Relaxed structures from a DFT study of an adlayer of NH2 on Al-terminated RuAl(100)

They can include metastable forms and reference structures, such as a clean host or a free molecule. Learned potentials proposed many of the starting structures, and made any amorphous part.

A slab (Al48H2NRu36), relaxed in rev-vdW-DF2 with the first 48 atoms held:
87
Lattice="10.7907 0 0 -4.1503 9.9606 0 0 0 25" pbc="T T F"
Al 0 0 6
Al 4.15 0.83 6
Al 8.3 1.66 6
Al 1.66 2.49 6
Al 5.81 3.32 6
Al -0.83 4.15 6
Al 3.32 4.98 6
Al 7.471 5.81 6
Al 0.83 6.64 6
Al 4.98 7.471 6
Al -1.66 8.3 6
Al 2.49 9.131 6
Ru 2.075 0.415 7.496
Ru 6.225 1.245 7.496
Ru -0.415 2.075 7.496
Ru 3.735 2.905 7.496
Ru 7.886 3.735 7.496
Ru 1.245 4.565 7.496
Ru 5.395 5.395 7.496
Ru -1.245 6.225 7.496
Ru 2.905 7.056 7.496
Ru 7.055 7.886 7.496
Ru 0.415 8.716 7.496
Ru 4.565 9.546 7.496
Al 0 0 8.993
Al 4.15 0.83 8.993
Al 8.3 1.66 8.993
Al 1.66 2.49 8.993
Al 5.81 3.32 8.993
Al -0.83 4.15 8.993
Al 3.32 4.98 8.993
Al 7.471 5.81 8.993
Al 0.83 6.64 8.993
Al 4.98 7.471 8.993
Al -1.66 8.3 8.993
Al 2.49 9.131 8.993
Ru 2.075 0.415 10.489
Ru 6.225 1.245 10.489
Ru -0.415 2.075 10.489
Ru 3.735 2.905 10.489
Ru 7.886 3.735 10.489
Ru 1.245 4.565 10.489
Ru 5.395 5.395 10.489
Ru -1.245 6.225 10.489
Ru 2.905 7.056 10.489
Ru 7.055 7.886 10.489
Ru 0.415 8.716 10.489
Ru 4.565 9.546 10.489
Al 4.133 0.85 11.962
Al 8.306 1.656 11.962
Al 1.66 2.49 11.989
Al 5.805 3.324 11.962
Al -0.812 4.13 11.962
Al 3.308 4.989 11.982
Al 7.445 5.819 11.962
Al 0.851 6.626 11.98
Al 4.98 7.47 11.989
Al -1.682 8.315 11.981
Al 2.515 9.122 11.962
Al -4.138 9.952 11.982
Ru -1.253 6.213 13.432
Ru 0.423 8.727 13.433
Ru 6.23 1.252 13.514
Ru -0.413 2.069 13.526
Ru 3.733 2.911 13.526
Ru 7.88 3.728 13.514
Ru 5.389 5.395 13.526
Ru 4.571 9.546 13.526
Ru 2.085 0.384 13.594
Ru 1.235 4.597 13.594
Ru 2.872 7.053 13.594
Ru 7.088 7.888 13.594
Al 10.785 0.003 14.824
Al 4.17 0.816 14.774
Al 8.307 1.655 14.791
Al 1.66 2.49 14.794
Al 5.803 3.325 14.791
Al -0.85 4.164 14.774
Al 3.325 4.977 14.824
Al 7.491 5.798 14.774
Al 4.98 7.471 14.794
Al 2.47 9.143 14.774
Al 0.72 6.714 14.932
Al -1.55 8.227 14.932
N -0.415 7.47 16.449
H -0.875 6.782 17.059
H 0.044 8.16 17.058

A slab (Al48H2NRu36), relaxed in rev-vdW-DF2 with the first 48 atoms held:
87
Lattice="10.7907 0 0 -4.1503 9.9606 0 0 0 25" pbc="T T F"
Al 0 0 6
Al 4.15 0.83 6
Al 8.3 1.66 6
Al 1.66 2.49 6
Al 5.81 3.32 6
Al -0.83 4.15 6
Al 3.32 4.98 6
Al 7.471 5.81 6
Al 0.83 6.64 6
Al 4.98 7.471 6
Al -1.66 8.3 6
Al 2.49 9.131 6
Ru 2.075 0.415 7.496
Ru 6.225 1.245 7.496
Ru -0.415 2.075 7.496
Ru 3.735 2.905 7.496
Ru 7.886 3.735 7.496
Ru 1.245 4.565 7.496
Ru 5.395 5.395 7.496
Ru -1.245 6.225 7.496
Ru 2.905 7.056 7.496
Ru 7.055 7.886 7.496
Ru 0.415 8.716 7.496
Ru 4.565 9.546 7.496
Al 0 0 8.993
Al 4.15 0.83 8.993
Al 8.3 1.66 8.993
Al 1.66 2.49 8.993
Al 5.81 3.32 8.993
Al -0.83 4.15 8.993
Al 3.32 4.98 8.993
Al 7.471 5.81 8.993
Al 0.83 6.64 8.993
Al 4.98 7.471 8.993
Al -1.66 8.3 8.993
Al 2.49 9.131 8.993
Ru 2.075 0.415 10.489
Ru 6.225 1.245 10.489
Ru -0.415 2.075 10.489
Ru 3.735 2.905 10.489
Ru 7.886 3.735 10.489
Ru 1.245 4.565 10.489
Ru 5.395 5.395 10.489
Ru -1.245 6.225 10.489
Ru 2.905 7.056 10.489
Ru 7.055 7.886 10.489
Ru 0.415 8.716 10.489
Ru 4.565 9.546 10.489
Al 4.15 0.83 11.965
Al 8.3 1.673 11.975
Al 1.659 2.492 11.967
Al 5.816 3.321 11.97
Al -0.831 4.146 11.971
Al 3.324 4.983 11.971
Al 7.471 5.81 11.989
Al 0.826 6.638 11.971
Al 4.981 7.475 11.971
Al -1.665 8.3 11.97
Al 2.491 9.129 11.967
Al 6.641 9.948 11.975
Ru 2.076 0.415 13.524
Ru 6.224 1.245 13.525
Ru -0.411 2.068 13.528
Ru 3.735 2.903 13.525
Ru 1.251 4.564 13.532
Ru 5.412 5.401 13.514
Ru -1.262 6.22 13.514
Ru 2.899 7.057 13.532
Ru 0.415 8.717 13.525
Ru 4.562 9.552 13.529
Ru 7.882 3.767 13.561
Ru 7.059 7.854 13.561
Al 4.15 0.83 14.794
Al 8.297 1.682 14.788
Al 1.66 2.489 14.796
Al 5.807 3.33 14.785
Al -0.826 4.157 14.789
Al 3.347 4.986 14.784
Al 0.803 6.635 14.784
Al 4.976 7.464 14.789
Al -1.657 8.291 14.785
Al 2.49 9.132 14.796
Al 6.644 9.939 14.788
Al 7.47 5.81 15.073
N 7.467 5.811 16.91
H 7.609 4.992 17.497
H 7.336 6.632 17.497

A slab (Al48H8N4Ru36), relaxed in rev-vdW-DF2 with the first 48 atoms held:
96
Lattice="10.7907 0 0 -4.1503 9.9606 0 0 0 25" pbc="T T F"
Al 0 0 6
Al 4.15 0.83 6
Al 8.3 1.66 6
Al 1.66 2.49 6
Al 5.81 3.32 6
Al -0.83 4.15 6
Al 3.32 4.98 6
Al 7.471 5.81 6
Al 0.83 6.64 6
Al 4.98 7.471 6
Al -1.66 8.3 6
Al 2.49 9.131 6
Ru 2.075 0.415 7.496
Ru 6.225 1.245 7.496
Ru -0.415 2.075 7.496
Ru 3.735 2.905 7.496
Ru 7.886 3.735 7.496
Ru 1.245 4.565 7.496
Ru 5.395 5.395 7.496
Ru -1.245 6.225 7.496
Ru 2.905 7.056 7.496
Ru 7.055 7.886 7.496
Ru 0.415 8.716 7.496
Ru 4.565 9.546 7.496
Al 0 0 8.993
Al 4.15 0.83 8.993
Al 8.3 1.66 8.993
Al 1.66 2.49 8.993
Al 5.81 3.32 8.993
Al -0.83 4.15 8.993
Al 3.32 4.98 8.993
Al 7.471 5.81 8.993
Al 0.83 6.64 8.993
Al 4.98 7.471 8.993
Al -1.66 8.3 8.993
Al 2.49 9.131 8.993
Ru 2.075 0.415 10.489
Ru 6.225 1.245 10.489
Ru -0.415 2.075 10.489
Ru 3.735 2.905 10.489
Ru 7.886 3.735 10.489
Ru 1.245 4.565 10.489
Ru 5.395 5.395 10.489
Ru -1.245 6.225 10.489
Ru 2.905 7.056 10.489
Ru 7.055 7.886 10.489
Ru 0.415 8.716 10.489
Ru 4.565 9.546 10.489
Al 8.295 1.676 11.948
Al 2.511 9.098 11.946
Al 4.08 0.864 11.979
Al 1.666 2.471 12.043
Al 5.784 3.36 12.009
Al -0.794 4.111 11.965
Al 3.35 4.982 12
Al 7.437 5.811 11.957
Al 0.855 6.65 11.97
Al 4.975 7.458 12.022
Al -1.66 8.319 11.983
Al -4.125 9.949 11.985
Ru 6.199 1.249 13.407
Ru -1.229 6.17 13.447
Ru 0.417 8.735 13.425
Ru -0.467 2.002 13.522
Ru 7.937 3.754 13.46
Ru 1.254 4.609 13.489
Ru 7.108 7.879 13.489
Ru 4.549 9.594 13.475
Ru 3.724 2.911 13.64
Ru 5.403 5.404 13.627
Ru 2.907 7.065 13.614
Ru 2.022 0.393 13.694
Al 2.472 9.176 14.741
Al 4.163 0.804 14.783
Al 3.305 4.992 14.847
Al 7.512 5.808 14.766
Al 8.181 1.721 14.892
Al 5.917 3.27 14.917
Al -0.735 4.066 14.893
Al 0.747 6.712 14.901
Al 5.046 7.572 14.925
Al -1.553 8.209 14.915
Al 1.533 2.555 14.954
Al 6.557 9.848 14.97
N 7.048 2.479 16.432
N -0.398 7.444 16.435
N 0.378 3.341 16.467
N 5.777 8.697 16.469
H 6.571 1.8 17.04
H 7.505 3.172 17.04
H -0.851 6.745 17.038
H 0.058 8.133 17.047
H -0.081 2.653 17.08
H 0.842 4.032 17.072
H 6.454 8.225 17.083
H 5.068 9.139 17.069

A slab (Al48H8N4Ru36), relaxed in rev-vdW-DF2 with the first 48 atoms held:
96
Lattice="10.7907 0 0 -4.1503 9.9606 0 0 0 25" pbc="T T F"
Al 0 0 6
Al 4.15 0.83 6
Al 8.3 1.66 6
Al 1.66 2.49 6
Al 5.81 3.32 6
Al -0.83 4.15 6
Al 3.32 4.98 6
Al 7.471 5.81 6
Al 0.83 6.64 6
Al 4.98 7.471 6
Al -1.66 8.3 6
Al 2.49 9.131 6
Ru 2.075 0.415 7.496
Ru 6.225 1.245 7.496
Ru -0.415 2.075 7.496
Ru 3.735 2.905 7.496
Ru 7.886 3.735 7.496
Ru 1.245 4.565 7.496
Ru 5.395 5.395 7.496
Ru -1.245 6.225 7.496
Ru 2.905 7.056 7.496
Ru 7.055 7.886 7.496
Ru 0.415 8.716 7.496
Ru 4.565 9.546 7.496
Al 0 0 8.993
Al 4.15 0.83 8.993
Al 8.3 1.66 8.993
Al 1.66 2.49 8.993
Al 5.81 3.32 8.993
Al -0.83 4.15 8.993
Al 3.32 4.98 8.993
Al 7.471 5.81 8.993
Al 0.83 6.64 8.993
Al 4.98 7.471 8.993
Al -1.66 8.3 8.993
Al 2.49 9.131 8.993
Ru 2.075 0.415 10.489
Ru 6.225 1.245 10.489
Ru -0.415 2.075 10.489
Ru 3.735 2.905 10.489
Ru 7.886 3.735 10.489
Ru 1.245 4.565 10.489
Ru 5.395 5.395 10.489
Ru -1.245 6.225 10.489
Ru 2.905 7.056 10.489
Ru 7.055 7.886 10.489
Ru 0.415 8.716 10.489
Ru 4.565 9.546 10.489
Al 10.765 0.023 11.973
Al 4.11 0.823 11.997
Al 8.312 1.675 11.985
Al 1.657 2.464 11.999
Al 5.805 3.352 11.987
Al -0.812 4.129 11.971
Al 3.338 4.995 11.991
Al 7.458 5.809 11.966
Al 0.843 6.649 12.007
Al 4.994 7.453 11.983
Al -1.62 8.287 11.963
Al 2.461 9.124 11.957
Ru 7.896 3.752 13.442
Ru 7.067 7.877 13.435
Ru 2.018 0.379 13.483
Ru 6.16 1.241 13.464
Ru 3.767 2.963 13.534
Ru 1.264 4.503 13.488
Ru -1.193 6.218 13.547
Ru 2.957 7.08 13.481
Ru 4.535 9.589 13.47
Ru 0.413 8.72 13.617
Ru -0.414 2.026 13.681
Ru 5.368 5.4 13.693
Al -0.827 4.139 14.782
Al 7.506 5.815 14.765
Al -1.687 8.296 14.78
Al 2.506 9.143 14.765
Al 4.024 0.886 14.911
Al 8.179 1.722 14.903
Al 1.761 2.403 14.937
Al 5.914 3.268 14.929
Al 0.953 6.578 14.911
Al 5.04 7.581 14.918
Al 6.567 9.845 14.939
Al 3.219 5.062 14.958
N 7.045 2.471 16.443
N 2.915 1.65 16.467
N 2.05 5.818 16.464
N 5.808 8.7 16.455
H 6.579 1.775 17.041
H 2.465 0.962 17.086
H 3.386 2.342 17.066
H 7.513 3.149 17.059
H 1.564 5.136 17.062
H 2.493 6.512 17.082
H 6.492 8.225 17.058
H 5.12 9.162 17.065

A slab (Al48H8N4Ru36), relaxed in rev-vdW-DF2 with the first 48 atoms held:
96
Lattice="10.7907 0 0 -4.1503 9.9606 0 0 0 25" pbc="T T F"
Al 0 0 6
Al 4.15 0.83 6
Al 8.3 1.66 6
Al 1.66 2.49 6
Al 5.81 3.32 6
Al -0.83 4.15 6
Al 3.32 4.98 6
Al 7.471 5.81 6
Al 0.83 6.64 6
Al 4.98 7.471 6
Al -1.66 8.3 6
Al 2.49 9.131 6
Ru 2.075 0.415 7.496
Ru 6.225 1.245 7.496
Ru -0.415 2.075 7.496
Ru 3.735 2.905 7.496
Ru 7.886 3.735 7.496
Ru 1.245 4.565 7.496
Ru 5.395 5.395 7.496
Ru -1.245 6.225 7.496
Ru 2.905 7.056 7.496
Ru 7.055 7.886 7.496
Ru 0.415 8.716 7.496
Ru 4.565 9.546 7.496
Al 0 0 8.993
Al 4.15 0.83 8.993
Al 8.3 1.66 8.993
Al 1.66 2.49 8.993
Al 5.81 3.32 8.993
Al -0.83 4.15 8.993
Al 3.32 4.98 8.993
Al 7.471 5.81 8.993
Al 0.83 6.64 8.993
Al 4.98 7.471 8.993
Al -1.66 8.3 8.993
Al 2.49 9.131 8.993
Ru 2.075 0.415 10.489
Ru 6.225 1.245 10.489
Ru -0.415 2.075 10.489
Ru 3.735 2.905 10.489
Ru 7.886 3.735 10.489
Ru 1.245 4.565 10.489
Ru 5.395 5.395 10.489
Ru -1.245 6.225 10.489
Ru 2.905 7.056 10.489
Ru 7.055 7.886 10.489
Ru 0.415 8.716 10.489
Ru 4.565 9.546 10.489
Al 2.474 9.117 11.944
Al 0.003 0.009 11.985
Al 4.104 0.835 11.986
Al 8.312 1.686 11.968
Al 1.667 2.458 11.99
Al 5.773 3.36 12.008
Al -0.822 4.137 11.963
Al 3.365 4.971 12.01
Al 7.457 5.813 11.984
Al 0.826 6.646 11.989
Al 4.998 7.455 11.99
Al -1.632 8.3 11.969
Ru 6.202 1.245 13.421
Ru 7.88 3.781 13.437
Ru 1.257 4.543 13.437
Ru 7.078 7.855 13.443
Ru 2.955 7.07 13.473
Ru 4.541 9.595 13.464
Ru 2.032 0.395 13.569
Ru -0.459 2.019 13.624
Ru 3.749 2.942 13.644
Ru -1.234 6.212 13.581
Ru 0.427 8.684 13.552
Ru 5.407 5.416 13.711
Al -0.823 4.131 14.75
Al 2.507 9.143 14.741
Al 4.15 0.811 14.773
Al 1.638 2.495 14.8
Al -1.666 8.287 14.785
Al 8.171 1.75 14.907
Al 5.906 3.271 14.94
Al 0.932 6.568 14.903
Al 5.04 7.586 14.914
Al 6.572 9.828 14.947
Al 3.238 5.067 14.968
Al 7.497 5.82 15.052
N 7.07 2.525 16.428
N 2.043 5.827 16.449
N 5.838 8.677 16.442
N 7.591 5.851 16.913
H 7.509 3.288 16.967
H 6.529 8.124 16.972
H 6.63 1.873 17.088
H 1.577 5.138 17.055
H 2.48 6.53 17.06
H 5.194 9.121 17.109
H -2.342 5.978 17.448
H 6.81 5.689 17.549

A slab (Al48H8N4Ru36), relaxed in rev-vdW-DF2 with the first 48 atoms held:
96
Lattice="10.7907 0 0 -4.1503 9.9606 0 0 0 25" pbc="T T F"
Al 0 0 6
Al 4.15 0.83 6
Al 8.3 1.66 6
Al 1.66 2.49 6
Al 5.81 3.32 6
Al -0.83 4.15 6
Al 3.32 4.98 6
Al 7.471 5.81 6
Al 0.83 6.64 6
Al 4.98 7.471 6
Al -1.66 8.3 6
Al 2.49 9.131 6
Ru 2.075 0.415 7.496
Ru 6.225 1.245 7.496
Ru -0.415 2.075 7.496
Ru 3.735 2.905 7.496
Ru 7.886 3.735 7.496
Ru 1.245 4.565 7.496
Ru 5.395 5.395 7.496
Ru -1.245 6.225 7.496
Ru 2.905 7.056 7.496
Ru 7.055 7.886 7.496
Ru 0.415 8.716 7.496
Ru 4.565 9.546 7.496
Al 0 0 8.993
Al 4.15 0.83 8.993
Al 8.3 1.66 8.993
Al 1.66 2.49 8.993
Al 5.81 3.32 8.993
Al -0.83 4.15 8.993
Al 3.32 4.98 8.993
Al 7.471 5.81 8.993
Al 0.83 6.64 8.993
Al 4.98 7.471 8.993
Al -1.66 8.3 8.993
Al 2.49 9.131 8.993
Ru 2.075 0.415 10.489
Ru 6.225 1.245 10.489
Ru -0.415 2.075 10.489
Ru 3.735 2.905 10.489
Ru 7.886 3.735 10.489
Ru 1.245 4.565 10.489
Ru 5.395 5.395 10.489
Ru -1.245 6.225 10.489
Ru 2.905 7.056 10.489
Ru 7.055 7.886 10.489
Ru 0.415 8.716 10.489
Ru 4.565 9.546 10.489
Al 8.324 1.645 11.948
Al -0.853 4.166 11.948
Al 0.853 6.625 11.948
Al 2.467 9.146 11.948
Al 4.131 0.843 12.024
Al 1.702 2.462 11.979
Al 5.768 3.348 11.979
Al 3.34 4.967 12.024
Al 7.451 5.823 12.024
Al 5.022 7.443 11.979
Al -1.702 8.328 11.979
Al -4.131 9.947 12.024
Ru 6.272 1.266 13.464
Ru -0.413 2.126 13.464
Ru 7.885 3.685 13.464
Ru 1.199 4.545 13.464
Ru -1.199 6.246 13.464
Ru 2.907 7.106 13.464
Ru 0.414 8.665 13.463
Ru 4.519 9.525 13.464
Ru 2.075 0.415 13.635
Ru 3.736 2.905 13.635
Ru 5.395 5.396 13.635
Ru 7.056 7.886 13.635
Al 1.627 2.513 14.808
Al 5.844 3.298 14.809
Al 4.947 7.493 14.808
Al -1.627 8.278 14.809
Al 10.675 0.076 14.925
Al 4.265 0.753 14.925
Al 8.397 1.596 14.891
Al -0.926 4.214 14.891
Al 3.205 5.057 14.925
Al 7.585 5.733 14.925
Al 0.926 6.576 14.891
Al 2.393 9.195 14.891
N 9.519 0.846 16.445
N -2.051 4.959 16.445
N 2.049 5.826 16.445
N 1.267 9.94 16.445
H 9.066 0.151 17.053
H 5.87 0.674 17.055
H 9.988 1.532 17.054
H 8.273 4.272 17.052
H 1.595 5.13 17.053
H -1.599 5.654 17.055
H 2.517 6.512 17.054
H 0.799 9.252 17.051

A slab (Al48H12N6Ru36), relaxed in rev-vdW-DF2 with the first 48 atoms held:
102
Lattice="10.7907 0 0 -4.1503 9.9606 0 0 0 25" pbc="T T F"
Al 0 0 6
Al 4.15 0.83 6
Al 8.3 1.66 6
Al 1.66 2.49 6
Al 5.81 3.32 6
Al -0.83 4.15 6
Al 3.32 4.98 6
Al 7.471 5.81 6
Al 0.83 6.64 6
Al 4.98 7.471 6
Al -1.66 8.3 6
Al 2.49 9.131 6
Ru 2.075 0.415 7.496
Ru 6.225 1.245 7.496
Ru -0.415 2.075 7.496
Ru 3.735 2.905 7.496
Ru 7.886 3.735 7.496
Ru 1.245 4.565 7.496
Ru 5.395 5.395 7.496
Ru -1.245 6.225 7.496
Ru 2.905 7.056 7.496
Ru 7.055 7.886 7.496
Ru 0.415 8.716 7.496
Ru 4.565 9.546 7.496
Al 0 0 8.993
Al 4.15 0.83 8.993
Al 8.3 1.66 8.993
Al 1.66 2.49 8.993
Al 5.81 3.32 8.993
Al -0.83 4.15 8.993
Al 3.32 4.98 8.993
Al 7.471 5.81 8.993
Al 0.83 6.64 8.993
Al 4.98 7.471 8.993
Al -1.66 8.3 8.993
Al 2.49 9.131 8.993
Ru 2.075 0.415 10.489
Ru 6.225 1.245 10.489
Ru -0.415 2.075 10.489
Ru 3.735 2.905 10.489
Ru 7.886 3.735 10.489
Ru 1.245 4.565 10.489
Ru 5.395 5.395 10.489
Ru -1.245 6.225 10.489
Ru 2.905 7.056 10.489
Ru 7.055 7.886 10.489
Ru 0.415 8.716 10.489
Ru 4.565 9.546 10.489
Al 10.741 0.028 11.984
Al 4.103 0.827 11.989
Al 8.314 1.671 11.99
Al 1.662 2.456 11.991
Al 5.814 3.351 11.994
Al -0.812 4.128 11.976
Al 3.333 5.004 11.995
Al 7.455 5.817 11.964
Al 0.843 6.651 12.011
Al 5.007 7.455 11.98
Al -1.608 8.273 11.965
Al 2.459 9.122 11.956
Ru 6.157 1.214 13.45
Ru 7.918 3.765 13.432
Ru 7.076 7.892 13.433
Ru 2.013 0.366 13.469
Ru 3.773 2.974 13.53
Ru 1.247 4.488 13.468
Ru 2.969 7.111 13.475
Ru 4.483 9.571 13.489
Ru -1.188 6.174 13.559
Ru 0.448 8.739 13.61
Ru -0.41 2.072 13.668
Ru 5.353 5.393 13.706
Al 7.499 5.824 14.752
Al -1.648 8.271 14.757
Al 4.019 0.885 14.899
Al 8.197 1.721 14.873
Al 1.758 2.393 14.924
Al 5.951 3.24 14.928
Al 0.945 6.588 14.878
Al 5.065 7.59 14.925
Al 6.531 9.881 14.916
Al -0.815 4.132 15.045
Al 3.18 5.084 14.96
Al 2.48 9.141 15.027
N 2.912 1.647 16.445
N 7.069 2.433 16.398
N 2 5.812 16.42
N 5.848 8.729 16.451
H 6.677 1.649 16.945
N -0.737 4.168 16.906
N 2.377 9.248 16.895
H 3.38 2.337 17.049
H 7.579 3.072 17.022
H 1.408 5.156 16.955
H 6.556 8.269 17.039
H 2.461 0.958 17.062
H 2.387 6.522 17.055
H 5.176 9.187 17.081
H 1.482 9.063 17.352
H -0.616 3.328 17.472
H -1.113 4.916 17.489
H 3.119 9.03 17.562

A slab (Al48H12N6Ru36), relaxed in rev-vdW-DF2 with the first 48 atoms held:
102
Lattice="10.7907 0 0 -4.1503 9.9606 0 0 0 25" pbc="T T F"
Al 0 0 6
Al 4.15 0.83 6
Al 8.3 1.66 6
Al 1.66 2.49 6
Al 5.81 3.32 6
Al -0.83 4.15 6
Al 3.32 4.98 6
Al 7.471 5.81 6
Al 0.83 6.64 6
Al 4.98 7.471 6
Al -1.66 8.3 6
Al 2.49 9.131 6
Ru 2.075 0.415 7.496
Ru 6.225 1.245 7.496
Ru -0.415 2.075 7.496
Ru 3.735 2.905 7.496
Ru 7.886 3.735 7.496
Ru 1.245 4.565 7.496
Ru 5.395 5.395 7.496
Ru -1.245 6.225 7.496
Ru 2.905 7.056 7.496
Ru 7.055 7.886 7.496
Ru 0.415 8.716 7.496
Ru 4.565 9.546 7.496
Al 0 0 8.993
Al 4.15 0.83 8.993
Al 8.3 1.66 8.993
Al 1.66 2.49 8.993
Al 5.81 3.32 8.993
Al -0.83 4.15 8.993
Al 3.32 4.98 8.993
Al 7.471 5.81 8.993
Al 0.83 6.64 8.993
Al 4.98 7.471 8.993
Al -1.66 8.3 8.993
Al 2.49 9.131 8.993
Ru 2.075 0.415 10.489
Ru 6.225 1.245 10.489
Ru -0.415 2.075 10.489
Ru 3.735 2.905 10.489
Ru 7.886 3.735 10.489
Ru 1.245 4.565 10.489
Ru 5.395 5.395 10.489
Ru -1.245 6.225 10.489
Ru 2.905 7.056 10.489
Ru 7.055 7.886 10.489
Ru 0.415 8.716 10.489
Ru 4.565 9.546 10.489
Al 10.743 0.01 11.983
Al 4.106 0.826 11.992
Al 8.313 1.682 11.992
Al 1.657 2.462 11.989
Al 5.809 3.346 11.992
Al -0.809 4.131 11.968
Al 3.348 5.008 11.996
Al 7.457 5.81 11.98
Al 0.831 6.647 12.014
Al 5 7.456 11.987
Al -1.607 8.283 11.963
Al 2.461 9.123 11.956
Ru 7.894 3.78 13.438
Ru 7.085 7.858 13.425
Ru 2.009 0.374 13.469
Ru 6.164 1.211 13.454
Ru 3.77 2.97 13.524
Ru 1.277 4.502 13.471
Ru 2.955 7.111 13.472
Ru 4.483 9.582 13.493
Ru -1.228 6.206 13.562
Ru 0.454 8.736 13.616
Ru -0.41 2.015 13.669
Ru 5.402 5.4 13.7
Al -0.813 4.132 14.763
Al -1.651 8.297 14.755
Al 4.017 0.885 14.897
Al 8.185 1.746 14.893
Al 1.761 2.404 14.929
Al 5.921 3.243 14.918
Al 3.233 5.1 14.947
Al 0.93 6.571 14.888
Al 5.054 7.578 14.905
Al 6.548 9.818 14.931
Al 7.501 5.82 15.036
Al 2.483 9.143 15.033
N 7.042 2.456 16.408
N 2.055 5.854 16.433
N 5.886 8.648 16.433
N 2.909 1.651 16.451
N 7.574 5.964 16.898
H 6.586 8.061 16.919
N 2.41 9.228 16.898
H 6.652 1.675 16.957
H 7.465 3.147 17.041
H 2.45 6.62 16.999
H 2.457 0.962 17.069
H 3.388 2.334 17.053
H 1.598 5.188 17.069
H 5.27 9.073 17.136
H -2.335 5.941 17.412
H 1.534 9.067 17.397
H 6.822 5.655 17.515
H 3.181 9.142 17.56

A slab (Al48H12N6Ru36), relaxed in rev-vdW-DF2 with the first 48 atoms held:
102
Lattice="10.7907 0 0 -4.1503 9.9606 0 0 0 25" pbc="T T F"
Al 0 0 6
Al 4.15 0.83 6
Al 8.3 1.66 6
Al 1.66 2.49 6
Al 5.81 3.32 6
Al -0.83 4.15 6
Al 3.32 4.98 6
Al 7.471 5.81 6
Al 0.83 6.64 6
Al 4.98 7.471 6
Al -1.66 8.3 6
Al 2.49 9.131 6
Ru 2.075 0.415 7.496
Ru 6.225 1.245 7.496
Ru -0.415 2.075 7.496
Ru 3.735 2.905 7.496
Ru 7.886 3.735 7.496
Ru 1.245 4.565 7.496
Ru 5.395 5.395 7.496
Ru -1.245 6.225 7.496
Ru 2.905 7.056 7.496
Ru 7.055 7.886 7.496
Ru 0.415 8.716 7.496
Ru 4.565 9.546 7.496
Al 0 0 8.993
Al 4.15 0.83 8.993
Al 8.3 1.66 8.993
Al 1.66 2.49 8.993
Al 5.81 3.32 8.993
Al -0.83 4.15 8.993
Al 3.32 4.98 8.993
Al 7.471 5.81 8.993
Al 0.83 6.64 8.993
Al 4.98 7.471 8.993
Al -1.66 8.3 8.993
Al 2.49 9.131 8.993
Ru 2.075 0.415 10.489
Ru 6.225 1.245 10.489
Ru -0.415 2.075 10.489
Ru 3.735 2.905 10.489
Ru 7.886 3.735 10.489
Ru 1.245 4.565 10.489
Ru 5.395 5.395 10.489
Ru -1.245 6.225 10.489
Ru 2.905 7.056 10.489
Ru 7.055 7.886 10.489
Ru 0.415 8.716 10.489
Ru 4.565 9.546 10.489
Al 4.13 0.843 11.981
Al 8.245 1.692 11.974
Al 1.62 2.476 12.005
Al 5.81 3.335 12.013
Al -0.818 4.108 11.995
Al 3.33 4.992 11.987
Al 7.478 5.773 11.954
Al 0.867 6.653 11.989
Al 4.956 7.5 11.989
Al -1.653 8.318 11.983
Al 2.507 9.121 11.968
Al -4.105 9.938 11.974
Ru 0.427 8.757 13.427
Ru -0.473 1.987 13.47
Ru 3.66 2.869 13.481
Ru 1.294 4.618 13.536
Ru 5.395 5.466 13.472
Ru -1.216 6.163 13.45
Ru 7.106 7.86 13.459
Ru 4.57 9.607 13.453
Ru 6.177 1.283 13.563
Ru 7.902 3.705 13.613
Ru 2.079 0.417 13.679
Ru 2.929 7.016 13.689
Al 7.488 5.805 14.749
Al 2.497 9.156 14.73
Al 1.496 2.53 14.932
Al 5.718 3.405 14.888
Al -0.73 4.055 14.895
Al 0.737 6.748 14.928
Al 5.056 7.616 14.928
Al -1.56 8.218 14.883
Al 6.618 9.842 14.926
Al 4.155 0.833 15.044
Al 8.235 1.65 15.049
Al 3.442 4.887 14.959
N 0.336 3.268 16.445
N 4.58 4.088 16.434
N -0.413 7.521 16.414
N 5.854 8.727 16.442
N 4.236 0.791 16.904
N 8.363 1.621 16.927
H -0.012 8.312 16.945
H -0.208 2.574 16.984
H 4.188 3.299 16.968
H 6.542 8.254 17.042
H 0.776 3.919 17.108
H 5.027 4.737 17.093
H -0.845 6.867 17.078
H 5.234 9.277 17.052
H 7.84 0.912 17.449
H 5.081 0.974 17.445
H 8.198 2.508 17.411
H 3.425 0.792 17.523
